Relaxed structures from a DFT study of the bcc Mo(110) / 44.5 O atoms per nm² / bcc Mo(110) junction

They can include metastable forms and reference structures, such as a clean host or a free molecule. Learned potentials proposed many of the starting structures, and made any amorphous part.

The stack (Mo85O25), relaxed in r2SCAN under constraints:
110
Lattice="7.7178 0 0 2.5726 7.2764 0 0 0 41" pbc="T T F"
Mo 3.859 0 6.5
Mo 1.286 0.91 6.5
Mo 6.432 1.819 6.5
Mo 3.859 2.729 6.5
Mo 1.286 3.638 6.5
Mo 6.432 4.548 6.5
Mo 3.859 5.457 6.5
Mo 9.004 6.367 6.5
Mo 0 0 8.728
Mo 5.145 0.91 8.728
Mo 2.573 1.819 8.728
Mo 7.718 2.729 8.728
Mo 5.145 3.638 8.728
Mo 2.573 4.548 8.728
Mo 7.718 5.457 8.728
Mo 5.145 6.367 8.728
Mo 1.299 0.901 10.942
Mo 6.419 1.837 10.924
Mo 6.431 4.545 10.948
Mo 9.008 6.352 10.945
Mo 3.86 2.725 10.953
Mo 1.301 3.636 10.966
Mo 3.86 5.459 10.966
Mo 6.428 7.265 10.968
Mo 7.669 0.062 13.132
Mo 5.181 0.868 13.173
Mo 2.61 1.8 13.191
Mo 7.752 2.678 13.164
Mo 5.183 3.588 13.197
Mo 7.735 5.405 13.19
Mo 2.638 4.513 13.266
Mo 5.156 6.283 13.257
O 3.349 6.166 14.591
Mo 6.629 7.185 15.33
Mo 1.47 0.74 15.425
Mo 3.938 2.586 15.432
Mo 1.331 3.433 15.383
Mo 6.542 4.393 15.388
Mo 6.518 1.66 15.489
Mo 9.106 6.086 15.464
O 7.507 0.283 16.539
O 4.808 4.202 16.543
O 4.811 1.251 16.748
O 2.205 2.167 16.718
O 7.431 5.879 16.661
O 7.469 3.153 16.811
O 2.139 4.786 16.835
O 4.966 6.854 16.798
Mo 4.329 5.341 17.974
Mo 1.452 3.361 18.235
Mo 6.447 6.861 18.195
O 3.28 3.828 18.875
O 5.963 5.108 19.088
O 8.152 7.08 19.119
O 8.072 1.997 19.224
O 3.143 6.357 19.185
O 3.227 0.914 19.324
O 5.364 2.57 19.524
O 8.588 4.654 19.598
Mo 6.977 3.393 19.668
Mo 3.567 2.457 20.206
Mo 9.384 6.342 20.183
O 7.183 3.3 21.609
O 7.097 0.435 21.652
O 2.112 2.419 21.694
O 4.517 1.441 21.802
O 4.516 4.099 21.762
O 2.052 5.156 21.811
O 7.24 6.009 21.816
O 4.595 6.899 21.842
Mo 1.099 0.938 23.009
Mo 6.263 1.793 22.996
Mo 8.822 3.615 23.014
Mo 6.249 4.542 22.971
Mo 6.229 7.238 23.049
Mo 3.683 2.736 23.134
Mo 3.735 5.468 23.057
Mo 8.807 6.365 23.149
Mo 7.487 0.096 25.289
Mo 4.911 1.009 25.284
Mo 2.324 1.908 25.291
Mo 7.472 2.829 25.252
Mo 4.92 3.731 25.284
Mo 2.333 4.638 25.291
Mo 7.474 5.541 25.285
Mo 4.904 6.466 25.284
Mo 3.601 0.119 27.529
Mo 1.024 1.032 27.517
Mo 6.173 1.94 27.523
Mo 3.597 2.849 27.524
Mo 8.743 3.759 27.523
Mo 6.173 4.667 27.522
Mo 3.603 5.577 27.528
Mo 8.745 6.492 27.524
Mo 7.459 0.121 29.746
Mo 4.886 1.031 29.746
Mo 2.314 1.94 29.746
Mo 7.459 2.85 29.746
Mo 4.886 3.76 29.746
Mo 2.314 4.669 29.746
Mo 7.459 5.579 29.746
Mo 4.886 6.488 29.746
Mo 3.6 0.121 31.974
Mo 1.028 1.031 31.974
Mo 6.173 1.94 31.974
Mo 3.6 2.85 31.974
Mo 8.745 3.76 31.974
Mo 6.173 4.669 31.974
Mo 3.6 5.579 31.974
Mo 8.745 6.488 31.974

The stack (Mo86O25), relaxed in r2SCAN under constraints:
111
Lattice="7.7178 0 0 2.5726 7.2764 0 0 0 41" pbc="T T F"
Mo 3.859 0 6.5
Mo 1.286 0.91 6.5
Mo 6.432 1.819 6.5
Mo 3.859 2.729 6.5
Mo 1.286 3.638 6.5
Mo 6.432 4.548 6.5
Mo 3.859 5.457 6.5
Mo 9.004 6.367 6.5
Mo 0 0 8.728
Mo 5.145 0.91 8.728
Mo 2.573 1.819 8.728
Mo 7.718 2.729 8.728
Mo 5.145 3.638 8.728
Mo 2.573 4.548 8.728
Mo 7.718 5.457 8.728
Mo 5.145 6.367 8.728
Mo 6.433 1.818 10.944
Mo 3.861 2.728 10.95
Mo 9.003 3.64 10.94
Mo 6.434 7.273 10.948
Mo 1.288 0.902 10.951
Mo 6.424 4.553 10.959
Mo 3.859 5.455 10.951
Mo 9.001 6.366 10.954
Mo 5.163 0.877 13.204
Mo 2.6 1.773 13.168
Mo 7.733 2.701 13.171
Mo 5.165 3.612 13.192
Mo 2.6 4.532 13.188
Mo 7.736 5.434 13.193
Mo 5.166 6.337 13.24
Mo 2.6 7.241 13.197
Mo 1.375 3.5 15.334
Mo 1.364 0.769 15.44
Mo 6.564 1.706 15.422
Mo 3.936 2.605 15.399
Mo 6.455 4.439 15.442
Mo 9.081 6.273 15.45
Mo 3.896 5.287 15.502
Mo 6.57 7.159 15.473
O 2.271 2.216 16.539
O 7.461 0.398 16.644
O 4.958 1.431 16.728
O 7.504 3.212 16.675
O 2.084 4.891 16.747
O 4.788 3.941 16.751
O 7.434 5.826 16.757
O 4.874 6.793 16.809
Mo 8.265 4.54 18.245
Mo 4.95 2.586 18.575
O 3.313 1.423 18.662
Mo 4.762 7.022 18.817
O 6.46 4.055 18.867
O 3.639 5.349 18.872
O 1.325 3.182 19.205
O 8.756 5.912 19.376
O 5.896 1.366 19.547
O 0.761 0.494 19.885
Mo 5.031 4.802 19.935
O 6.155 6.476 19.88
O 3.908 3.125 20.089
Mo 2.271 1.962 20.177
Mo 6.674 0.008 20.507
O 4.92 5.031 21.942
O 2.433 0.607 22
O 2.263 3.117 22.024
O 2.36 5.998 21.995
O 7.71 6.933 22.004
O 7.434 1.336 22.077
O 7.478 4.15 22.107
O 4.949 2.332 22.213
Mo 5.898 6.537 23.249
Mo 0.766 0.109 23.31
Mo 8.375 2.842 23.329
Mo 5.857 3.779 23.311
Mo 3.224 4.665 23.279
Mo 8.43 5.552 23.302
Mo 5.846 1.048 23.418
Mo 3.285 1.943 23.353
Mo 2.057 3.672 25.548
Mo 4.627 5.488 25.511
Mo 4.621 0.016 25.563
Mo 2.056 0.936 25.56
Mo 7.206 1.847 25.58
Mo 4.621 2.776 25.584
Mo 7.194 4.584 25.554
Mo 9.775 6.391 25.558
Mo 5.936 0.908 27.811
Mo 3.36 1.821 27.801
Mo 8.505 2.73 27.807
Mo 5.932 3.647 27.8
Mo 3.359 4.551 27.803
Mo 8.51 5.459 27.797
Mo 5.935 6.369 27.8
Mo 3.369 7.271 27.792
Mo 4.648 0.001 30.023
Mo 2.075 0.91 30.023
Mo 7.22 1.82 30.023
Mo 4.648 2.729 30.023
Mo 2.075 3.639 30.023
Mo 7.22 4.549 30.023
Mo 4.648 5.458 30.023
Mo 9.793 6.368 30.023
Mo 0.789 0.001 32.251
Mo 5.934 0.91 32.251
Mo 3.361 1.82 32.251
Mo 8.507 2.729 32.251
Mo 5.934 3.639 32.251
Mo 3.361 4.549 32.251
Mo 8.507 5.458 32.251
Mo 5.934 6.368 32.251

The stack (Mo85O25), relaxed in r2SCAN under constraints:
110
Lattice="7.7178 0 0 2.5726 7.2764 0 0 0 41" pbc="T T F"
Mo 3.859 0 6.5
Mo 1.286 0.91 6.5
Mo 6.432 1.819 6.5
Mo 3.859 2.729 6.5
Mo 1.286 3.638 6.5
Mo 6.432 4.548 6.5
Mo 3.859 5.457 6.5
Mo 9.004 6.367 6.5
Mo 0 0 8.728
Mo 5.145 0.91 8.728
Mo 2.573 1.819 8.728
Mo 7.718 2.729 8.728
Mo 5.145 3.638 8.728
Mo 2.573 4.548 8.728
Mo 7.718 5.457 8.728
Mo 5.145 6.367 8.728
Mo 6.416 1.833 10.921
Mo 3.855 2.722 10.942
Mo 1.288 0.905 10.953
Mo 1.299 3.634 10.969
Mo 6.431 4.541 10.951
Mo 3.857 5.461 10.962
Mo 9.007 6.348 10.952
Mo 6.428 7.258 10.969
Mo 7.687 0.078 13.122
Mo 5.177 0.857 13.178
Mo 2.618 1.789 13.171
Mo 7.735 2.701 13.206
Mo 5.178 3.585 13.178
Mo 7.738 5.411 13.182
Mo 2.629 4.499 13.264
Mo 5.157 6.289 13.269
O 3.344 6.193 14.597
Mo 1.512 0.751 15.39
Mo 3.877 2.579 15.376
Mo 1.371 3.433 15.386
Mo 9.069 6.074 15.367
Mo 6.64 7.153 15.411
Mo 6.541 1.669 15.472
Mo 6.228 4.384 15.547
O 4.679 4.163 16.44
O 7.527 0.28 16.612
O 7.451 5.791 16.648
O 2.25 2.161 16.682
O 7.414 3.228 16.707
O 4.771 1.339 16.804
O 2.081 4.88 16.862
O 5.026 6.933 16.871
Mo 3.185 6.305 18.063
Mo 8.152 4.522 18.214
Mo 3.374 0.919 18.276
O 9.202 6.024 19.027
O 1.496 0.592 19.102
O 6.567 1.539 19.123
O 4.119 5.167 19.148
O 6.719 6.971 19.111
O 1.399 3.322 19.153
O 6.626 4.275 19.186
O 4.066 2.494 19.295
Mo 7.357 0.337 19.979
Mo 5.098 3.997 20.141
Mo 2.346 2.14 20.207
O 8.285 1.677 21.331
O 3.285 3.569 21.501
O 8.576 7.27 21.545
O 3.266 0.919 21.647
O 5.879 2.736 21.634
O 5.856 5.373 21.613
O 3.306 6.345 21.63
O 8.495 4.471 21.672
Mo 7.612 3.031 22.838
Mo 5.034 1.235 22.877
Mo 2.395 4.868 22.864
Mo 7.597 5.797 22.851
Mo 4.973 6.705 22.89
Mo 7.613 0.338 22.96
Mo 5.059 4.003 23.007
Mo 2.529 2.206 23.067
Mo 6.264 2.236 25.139
Mo 8.814 4.082 25.143
Mo 6.258 4.968 25.131
Mo 8.822 6.784 25.129
Mo 3.695 0.414 25.16
Mo 1.108 1.335 25.161
Mo 3.675 3.149 25.164
Mo 3.681 5.892 25.157
Mo 7.527 0.458 27.392
Mo 4.951 1.355 27.382
Mo 2.381 2.276 27.394
Mo 7.521 3.18 27.388
Mo 4.963 4.096 27.399
Mo 2.381 4.998 27.386
Mo 7.535 5.914 27.398
Mo 4.955 6.811 27.384
Mo 3.668 0.453 29.613
Mo 1.096 1.363 29.613
Mo 6.241 2.272 29.613
Mo 3.668 3.182 29.613
Mo 8.813 4.091 29.613
Mo 6.241 5.001 29.613
Mo 3.668 5.91 29.613
Mo 8.813 6.82 29.613
Mo 7.527 0.453 31.841
Mo 4.955 1.363 31.841
Mo 2.382 2.272 31.841
Mo 7.527 3.182 31.841
Mo 4.955 4.091 31.841
Mo 2.382 5.001 31.841
Mo 7.527 5.91 31.841
Mo 4.955 6.82 31.841

The stack (Mo87O25), relaxed in r2SCAN under constraints:
112
Lattice="7.7178 0 0 2.5726 7.2764 0 0 0 41" pbc="T T F"
Mo 3.859 0 6.5
Mo 1.286 0.91 6.5
Mo 6.432 1.819 6.5
Mo 3.859 2.729 6.5
Mo 1.286 3.638 6.5
Mo 6.432 4.548 6.5
Mo 3.859 5.457 6.5
Mo 9.004 6.367 6.5
Mo 0 0 8.728
Mo 5.145 0.91 8.728
Mo 2.573 1.819 8.728
Mo 7.718 2.729 8.728
Mo 5.145 3.638 8.728
Mo 2.573 4.548 8.728
Mo 7.718 5.457 8.728
Mo 5.145 6.367 8.728
Mo 1.299 0.897 10.946
Mo 6.417 1.838 10.922
Mo 6.428 4.548 10.943
Mo 9.008 6.351 10.949
Mo 3.856 2.724 10.952
Mo 1.303 3.638 10.969
Mo 3.858 5.459 10.966
Mo 6.423 7.265 10.975
Mo 7.67 0.046 13.116
Mo 7.756 2.697 13.122
Mo 5.166 0.867 13.173
Mo 2.601 1.804 13.207
Mo 5.165 3.606 13.185
Mo 7.716 5.427 13.191
Mo 2.633 4.51 13.294
Mo 5.16 6.301 13.266
O 3.275 6.2 14.662
Mo 6.568 1.751 15.277
Mo 1.445 0.752 15.421
Mo 1.335 3.482 15.38
Mo 6.52 4.403 15.356
Mo 6.599 7.206 15.379
Mo 3.893 2.534 15.487
Mo 9.032 6.094 15.501
O 7.358 0.422 16.622
O 4.824 4.124 16.572
O 2.123 2.182 16.724
O 7.334 5.854 16.706
O 4.841 6.826 16.835
O 7.361 3.124 16.856
O 2.153 4.797 16.89
O 4.422 1.173 17.13
Mo 6.257 1.637 17.952
Mo 4.228 5.246 17.981
Mo 6.247 6.831 18.228
Mo 1.367 3.326 18.272
O 5.588 0.01 18.992
O 3.173 3.784 19.009
O 7.998 1.754 19.116
O 5.841 5.081 19.18
O 3.105 6.289 19.202
O 2.851 0.725 19.545
O 5.244 2.469 19.477
O 8.484 4.745 19.495
Mo 6.93 3.513 19.658
Mo 3.522 2.469 20.384
Mo 9.157 6.321 20.357
Mo 0.967 0.447 20.455
O 1.706 2.082 21.479
O 7.057 0.518 21.642
O 7.126 3.202 21.651
O 4.561 4.055 21.848
O 7.384 6.035 21.766
O 4.536 1.429 21.863
O 2.099 5.059 21.881
O 4.58 6.782 21.912
Mo 8.819 3.457 22.998
Mo 6.328 4.499 23.037
Mo 6.317 1.751 23.076
Mo 6.349 7.209 23.111
Mo 3.783 2.723 23.242
Mo 3.713 5.345 23.183
Mo 8.853 6.244 23.249
Mo 1.26 0.891 23.271
Mo 7.552 2.752 25.34
Mo 7.562 5.444 25.349
Mo 7.562 0.014 25.381
Mo 4.989 0.91 25.381
Mo 2.412 1.816 25.388
Mo 5.006 3.635 25.361
Mo 2.412 4.546 25.384
Mo 4.999 6.355 25.385
Mo 3.691 0.014 27.611
Mo 1.116 0.938 27.61
Mo 6.258 1.841 27.613
Mo 3.692 2.756 27.621
Mo 8.831 3.659 27.609
Mo 6.269 4.571 27.62
Mo 3.692 5.476 27.61
Mo 8.837 6.394 27.614
Mo 7.55 0.025 29.837
Mo 4.978 0.934 29.837
Mo 2.405 1.844 29.837
Mo 7.55 2.753 29.837
Mo 4.978 3.663 29.837
Mo 2.405 4.572 29.837
Mo 7.55 5.482 29.837
Mo 4.978 6.391 29.837
Mo 3.691 0.025 32.065
Mo 1.119 0.934 32.065
Mo 6.264 1.844 32.065
Mo 3.691 2.753 32.065
Mo 8.837 3.663 32.065
Mo 6.264 4.572 32.065
Mo 3.691 5.482 32.065
Mo 8.837 6.391 32.065

The stack (Mo85O25, net moment 0.8 μB), relaxed in r2SCAN under constraints:
110
Lattice="7.7178 0 0 2.5726 7.2764 0 0 0 41" pbc="T T F"
Mo 3.859 0 6.5
Mo 1.286 0.91 6.5
Mo 6.432 1.819 6.5
Mo 3.859 2.729 6.5
Mo 1.286 3.638 6.5
Mo 6.432 4.548 6.5
Mo 3.859 5.457 6.5
Mo 9.004 6.367 6.5
Mo 0 0 8.728
Mo 5.145 0.91 8.728
Mo 2.573 1.819 8.728
Mo 7.718 2.729 8.728
Mo 5.145 3.638 8.728
Mo 2.573 4.548 8.728
Mo 7.718 5.457 8.728
Mo 5.145 6.367 8.728
Mo 6.431 1.81 10.939
Mo 1.303 3.628 10.944
Mo 6.407 4.565 10.93
Mo 1.287 0.909 10.965
Mo 3.85 2.719 10.971
Mo 3.862 5.452 10.952
Mo 9.016 6.361 10.964
Mo 6.432 7.275 10.952
Mo 7.67 2.805 13.11
Mo 5.125 0.882 13.164
Mo 5.168 3.586 13.203
Mo 2.617 4.497 13.205
Mo 7.739 5.411 13.155
Mo 5.188 6.307 13.213
Mo 2.659 7.221 13.226
Mo 2.604 1.764 13.298
O 0.786 1.616 14.548
Mo 6.517 1.572 15.272
Mo 8.996 6.115 15.291
Mo 3.977 5.295 15.418
Mo 6.594 7.181 15.427
Mo 1.492 3.396 15.476
Mo 6.52 4.422 15.528
Mo 4.006 2.638 15.57
O 4.845 6.864 16.507
O 7.474 0.296 16.6
O 7.4 2.943 16.648
O 5.087 1.38 16.749
O 2.231 4.952 16.665
O 7.517 5.886 16.742
O 2.365 2.182 16.78
O 4.877 4.193 16.983
Mo 1.418 0.595 17.884
Mo 6.708 1.56 18.122
Mo 9.447 6.29 18.135
O 3.51 6.142 18.878
Mo 4.773 4.342 19.047
O 2.96 0.796 19.07
O 8.398 2.041 19.141
O 5.823 2.868 19.205
O 8.665 4.87 19.234
O 5.73 0.164 19.26
O 3.141 3.494 19.351
O 6.08 5.594 19.361
Mo 1.454 3.458 20.178
Mo 6.618 7.198 20.186
O 4.813 1.293 21.63
O 7.601 3.237 21.613
O 4.887 4.151 21.568
O 5.043 6.9 21.641
O 7.469 0.481 21.73
O 2.288 2.32 21.701
O 2.255 4.919 21.66
O 7.466 5.993 21.711
Mo 5.807 2.85 22.833
Mo 3.305 3.76 22.934
Mo 5.781 5.514 22.925
Mo 3.243 6.462 22.906
Mo 5.849 0.123 22.956
Mo 3.215 1.05 23.003
Mo 8.351 1.886 22.957
Mo 8.357 4.678 22.985
Mo 2.021 0.002 25.175
Mo 7.16 0.92 25.179
Mo 4.598 1.832 25.166
Mo 2.006 2.751 25.189
Mo 7.157 3.643 25.164
Mo 4.595 4.55 25.173
Mo 2.023 5.462 25.168
Mo 7.154 6.389 25.187
Mo 3.322 0.889 27.425
Mo 0.752 1.8 27.414
Mo 5.895 2.71 27.42
Mo 3.328 3.618 27.413
Mo 8.468 4.529 27.424
Mo 5.898 5.434 27.415
Mo 3.322 6.348 27.423
Mo 8.469 7.255 27.414
Mo 7.183 0.889 29.64
Mo 4.611 1.799 29.64
Mo 2.038 2.709 29.64
Mo 7.183 3.618 29.64
Mo 4.611 4.528 29.64
Mo 2.038 5.437 29.64
Mo 7.183 6.347 29.64
Mo 4.611 7.256 29.64
Mo 3.324 0.889 31.868
Mo 0.752 1.799 31.868
Mo 5.897 2.709 31.868
Mo 3.324 3.618 31.868
Mo 8.47 4.528 31.868
Mo 5.897 5.437 31.868
Mo 3.324 6.347 31.868
Mo 8.47 7.256 31.868

The stack (Mo84O25, net moment 0.3 μB), relaxed in r2SCAN under constraints:
109
Lattice="7.7178 0 0 2.5726 7.2764 0 0 0 41" pbc="T T F"
Mo 3.859 0 6.5
Mo 1.286 0.91 6.5
Mo 6.432 1.819 6.5
Mo 3.859 2.729 6.5
Mo 1.286 3.638 6.5
Mo 6.432 4.548 6.5
Mo 3.859 5.457 6.5
Mo 9.004 6.367 6.5
Mo 0 0 8.728
Mo 5.145 0.91 8.728
Mo 2.573 1.819 8.728
Mo 7.718 2.729 8.728
Mo 5.145 3.638 8.728
Mo 2.573 4.548 8.728
Mo 7.718 5.457 8.728
Mo 5.145 6.367 8.728
Mo 1.298 0.904 10.942
Mo 6.422 1.834 10.93
Mo 9.006 6.348 10.944
Mo 3.857 2.725 10.951
Mo 1.292 3.637 10.967
Mo 6.435 4.54 10.951
Mo 3.857 5.459 10.96
Mo 6.433 7.262 10.962
Mo 7.664 0.049 13.111
Mo 5.175 0.858 13.182
Mo 2.595 1.801 13.166
Mo 7.758 2.682 13.203
Mo 5.185 3.573 13.174
Mo 7.745 5.401 13.213
Mo 2.612 4.505 13.279
Mo 5.171 6.258 13.253
O 3.391 6.135 14.527
Mo 1.492 0.707 15.295
Mo 3.874 2.588 15.37
Mo 6.516 4.431 15.41
Mo 6.636 7.192 15.403
Mo 6.532 1.685 15.461
Mo 1.322 3.451 15.539
Mo 9.111 6.077 15.469
O 4.708 4.155 16.367
O 7.585 0.338 16.603
O 4.904 1.38 16.592
O 7.49 5.883 16.594
O 2.111 2.026 16.735
O 2.246 4.828 16.749
O 4.954 6.74 16.714
O 7.211 3.166 16.911
Mo 4.081 5.234 17.876
Mo 1.378 0.528 18.142
O 5.587 4.906 18.747
O 7.991 1.787 19.04
Mo 7.011 3.31 18.97
O 3.188 3.751 18.95
O 7.948 7.245 19.039
O 2.91 6.367 19.097
O 2.87 0.989 19.187
O 5.376 2.424 19.241
O 8.314 4.591 19.197
Mo 8.878 6.219 19.946
Mo 3.699 2.406 19.977
O 7.136 3.141 21.316
O 7.086 0.277 21.454
O 4.565 1.3 21.547
O 2.128 2.242 21.454
O 4.493 3.911 21.492
O 7.291 5.892 21.471
O 4.61 6.707 21.547
O 2.014 4.943 21.562
Mo 1.101 0.754 22.7
Mo 6.305 1.695 22.698
Mo 8.782 3.449 22.702
Mo 6.262 4.381 22.651
Mo 3.706 5.304 22.748
Mo 6.235 7.086 22.751
Mo 3.685 2.55 22.89
Mo 8.839 6.194 22.883
Mo 4.911 0.831 25.009
Mo 2.317 1.746 25.007
Mo 7.47 2.664 24.97
Mo 4.917 3.573 24.995
Mo 2.332 4.467 25.012
Mo 7.465 5.374 24.995
Mo 4.902 6.298 24.983
Mo 10.053 7.215 25.007
Mo 1.02 0.866 27.24
Mo 6.166 1.781 27.236
Mo 3.59 2.685 27.245
Mo 8.734 3.596 27.237
Mo 6.167 4.504 27.234
Mo 3.593 5.413 27.24
Mo 8.739 6.328 27.245
Mo 6.166 7.233 27.239
Mo 4.875 0.866 29.46
Mo 2.303 1.775 29.46
Mo 7.448 2.685 29.46
Mo 4.875 3.595 29.46
Mo 2.303 4.504 29.46
Mo 7.448 5.414 29.46
Mo 4.875 6.323 29.46
Mo 10.02 7.233 29.46
Mo 1.016 0.866 31.688
Mo 6.161 1.775 31.688
Mo 3.589 2.685 31.688
Mo 8.734 3.595 31.688
Mo 6.161 4.504 31.688
Mo 3.589 5.414 31.688
Mo 8.734 6.323 31.688
Mo 6.161 7.233 31.688

The stack (Mo85O25, net moment 3.7 μB), relaxed in r2SCAN under constraints:
110
Lattice="7.7178 0 0 2.5726 7.2764 0 0 0 41" pbc="T T F"
Mo 3.859 0 6.5
Mo 1.286 0.91 6.5
Mo 6.432 1.819 6.5
Mo 3.859 2.729 6.5
Mo 1.286 3.638 6.5
Mo 6.432 4.548 6.5
Mo 3.859 5.457 6.5
Mo 9.004 6.367 6.5
Mo 0 0 8.728
Mo 5.145 0.91 8.728
Mo 2.573 1.819 8.728
Mo 7.718 2.729 8.728
Mo 5.145 3.638 8.728
Mo 2.573 4.548 8.728
Mo 7.718 5.457 8.728
Mo 5.145 6.367 8.728
Mo 1.3 0.902 10.944
Mo 6.42 1.839 10.924
Mo 9.012 6.349 10.946
Mo 3.858 2.728 10.955
Mo 1.296 3.634 10.968
Mo 6.434 4.544 10.951
Mo 3.856 5.457 10.961
Mo 6.427 7.267 10.964
Mo 7.68 0.067 13.12
Mo 5.185 0.87 13.153
Mo 2.605 1.802 13.198
Mo 7.764 2.687 13.19
Mo 5.184 3.586 13.19
Mo 7.733 5.405 13.184
Mo 5.156 6.273 13.247
Mo 2.62 4.513 13.293
O 3.357 6.158 14.562
Mo 6.613 7.154 15.305
Mo 1.491 0.776 15.433
Mo 6.535 1.647 15.445
Mo 3.95 2.593 15.412
Mo 6.514 4.397 15.428
Mo 9.114 6.11 15.439
Mo 1.334 3.45 15.482
O 7.53 0.297 16.541
O 4.772 4.164 16.496
O 2.274 2.165 16.64
O 4.832 1.27 16.749
O 2.242 4.857 16.749
O 7.453 5.901 16.656
O 5.025 6.816 16.728
O 7.344 3.086 16.978
Mo 3.879 5.215 17.88
Mo 6.569 7.175 18.112
Mo 7.503 2.96 18.885
O 5.643 5.579 18.909
O 3.614 3.882 19.065
O 0.755 1.519 19.284
O 2.807 6.226 19.276
O 7.96 6.987 19.254
O 3.345 1.262 19.357
O 5.863 2.638 19.482
O 8.392 4.391 19.461
Mo 4.479 7.196 19.558
Mo 4.115 2.664 20.399
Mo 9.014 6.02 20.418
O 4.838 6.763 21.529
O 7.318 0.254 21.752
O 2.424 2.279 21.758
O 7.453 3.069 21.849
O 4.861 3.979 21.835
O 7.488 5.812 21.846
O 4.863 1.316 21.852
O 2.281 4.904 21.879
Mo 1.399 0.725 22.948
Mo 6.572 1.647 23.069
Mo 1.362 3.418 23.084
Mo 6.531 4.379 23.064
Mo 4.017 5.345 23.066
Mo 6.471 7.084 23.051
Mo 3.963 2.539 23.212
Mo 9.129 6.186 23.217
Mo 5.19 0.818 25.336
Mo 2.603 1.73 25.323
Mo 7.763 2.641 25.312
Mo 5.193 3.56 25.348
Mo 2.625 4.462 25.336
Mo 7.752 5.371 25.348
Mo 5.185 6.292 25.317
Mo 2.627 7.204 25.325
Mo 1.311 0.853 27.572
Mo 6.458 1.76 27.571
Mo 3.885 2.676 27.574
Mo 1.312 3.579 27.571
Mo 6.459 4.489 27.576
Mo 3.882 5.406 27.569
Mo 9.027 6.31 27.577
Mo 6.45 7.223 27.569
Mo 5.169 0.854 29.793
Mo 2.597 1.763 29.793
Mo 7.742 2.673 29.793
Mo 5.169 3.582 29.793
Mo 2.597 4.492 29.793
Mo 7.742 5.402 29.793
Mo 5.169 6.311 29.793
Mo 2.597 7.221 29.793
Mo 1.31 0.854 32.021
Mo 6.456 1.763 32.021
Mo 3.883 2.673 32.021
Mo 1.31 3.582 32.021
Mo 6.456 4.492 32.021
Mo 3.883 5.402 32.021
Mo 9.028 6.311 32.021
Mo 6.456 7.221 32.021

One of the parted halves (Mo45O18), relaxed in r2SCAN with the first 16 atoms held:
63
Lattice="7.7178 0 0 2.5726 7.2764 0 0 0 41" pbc="T T F"
Mo 3.859 0 6.5
Mo 1.286 0.91 6.5
Mo 6.432 1.819 6.5
Mo 3.859 2.729 6.5
Mo 1.286 3.638 6.5
Mo 6.432 4.548 6.5
Mo 3.859 5.457 6.5
Mo 9.004 6.367 6.5
Mo 0 0 8.728
Mo 5.145 0.91 8.728
Mo 2.573 1.819 8.728
Mo 7.718 2.729 8.728
Mo 5.145 3.638 8.728
Mo 2.573 4.548 8.728
Mo 7.718 5.457 8.728
Mo 5.145 6.367 8.728
Mo 6.433 1.811 10.943
Mo 1.304 3.627 10.948
Mo 6.411 4.564 10.923
Mo 3.86 0.001 10.955
Mo 1.29 0.911 10.965
Mo 3.85 2.718 10.97
Mo 3.865 5.452 10.95
Mo 9.016 6.366 10.959
Mo 7.674 2.795 13.118
Mo 5.124 0.883 13.161
Mo 5.167 3.585 13.201
Mo 2.615 4.511 13.187
Mo 7.735 5.408 13.153
Mo 5.191 6.321 13.205
Mo 2.651 7.219 13.226
Mo 2.599 1.776 13.309
O 0.778 1.608 14.576
Mo 6.509 1.562 15.275
Mo 8.981 6.106 15.278
Mo 4.003 5.347 15.392
Mo 6.575 7.196 15.44
Mo 4.061 2.681 15.524
Mo 1.503 3.406 15.478
Mo 6.531 4.42 15.513
O 4.835 6.896 16.506
O 7.389 2.919 16.628
O 2.265 4.958 16.606
O 7.398 0.289 16.668
O 5.081 1.42 16.75
O 7.501 5.886 16.789
O 4.871 4.261 16.981
O 2.293 2.33 17.067
Mo 1.305 0.527 17.944
Mo 9.327 6.168 18.097
Mo 6.736 1.561 18.196
O 3.431 6.006 18.805
Mo 4.786 4.444 18.943
O 8.728 4.467 18.92
Mo 1.742 2.768 18.988
O 5.99 3.067 19.071
O 2.91 0.939 19.182
O 5.741 0.093 19.428
O 8.181 1.505 19.667
O 3.447 3.49 19.67
O 5.807 5.604 20.061
Mo 6.627 7.233 20.243
O 4.028 0.527 21.82

One of the parted halves (Mo40O7), relaxed in r2SCAN with the first 16 atoms held:
47
Lattice="7.7178 0 0 2.5726 7.2764 0 0 0 41" pbc="T T F"
Mo 7.183 0.889 29.64
Mo 4.611 1.799 29.64
Mo 2.038 2.709 29.64
Mo 7.183 3.618 29.64
Mo 4.611 4.528 29.64
Mo 2.038 5.437 29.64
Mo 7.183 6.347 29.64
Mo 4.611 7.256 29.64
Mo 3.324 0.889 31.868
Mo 0.752 1.799 31.868
Mo 5.897 2.709 31.868
Mo 3.324 3.618 31.868
Mo 8.47 4.528 31.868
Mo 5.897 5.437 31.868
Mo 3.324 6.347 31.868
Mo 8.47 7.256 31.868
O 1.709 0.428 21.771
O 6.901 1.3 21.787
O 4.291 2.254 21.771
O 6.947 4.004 21.753
O 4.31 4.926 21.788
O 9.464 5.785 21.754
O 6.878 6.771 21.762
Mo 3.341 0.859 22.885
Mo 5.967 2.622 22.924
Mo 8.546 4.412 22.893
Mo 5.975 5.349 22.92
Mo 3.375 6.247 22.925
Mo 8.518 7.15 22.92
Mo 0.789 1.696 22.997
Mo 3.402 3.543 22.998
Mo 7.209 6.313 25.148
Mo 7.209 0.865 25.161
Mo 4.634 1.76 25.177
Mo 2.057 2.682 25.193
Mo 7.204 3.594 25.178
Mo 4.628 4.494 25.161
Mo 2.055 5.412 25.178
Mo 4.64 7.223 25.178
Mo 3.33 0.882 27.415
Mo 0.754 1.8 27.418
Mo 5.897 2.703 27.41
Mo 3.321 3.614 27.417
Mo 8.467 4.529 27.422
Mo 5.9 5.431 27.425
Mo 3.329 6.344 27.41
Mo 8.471 7.25 27.426
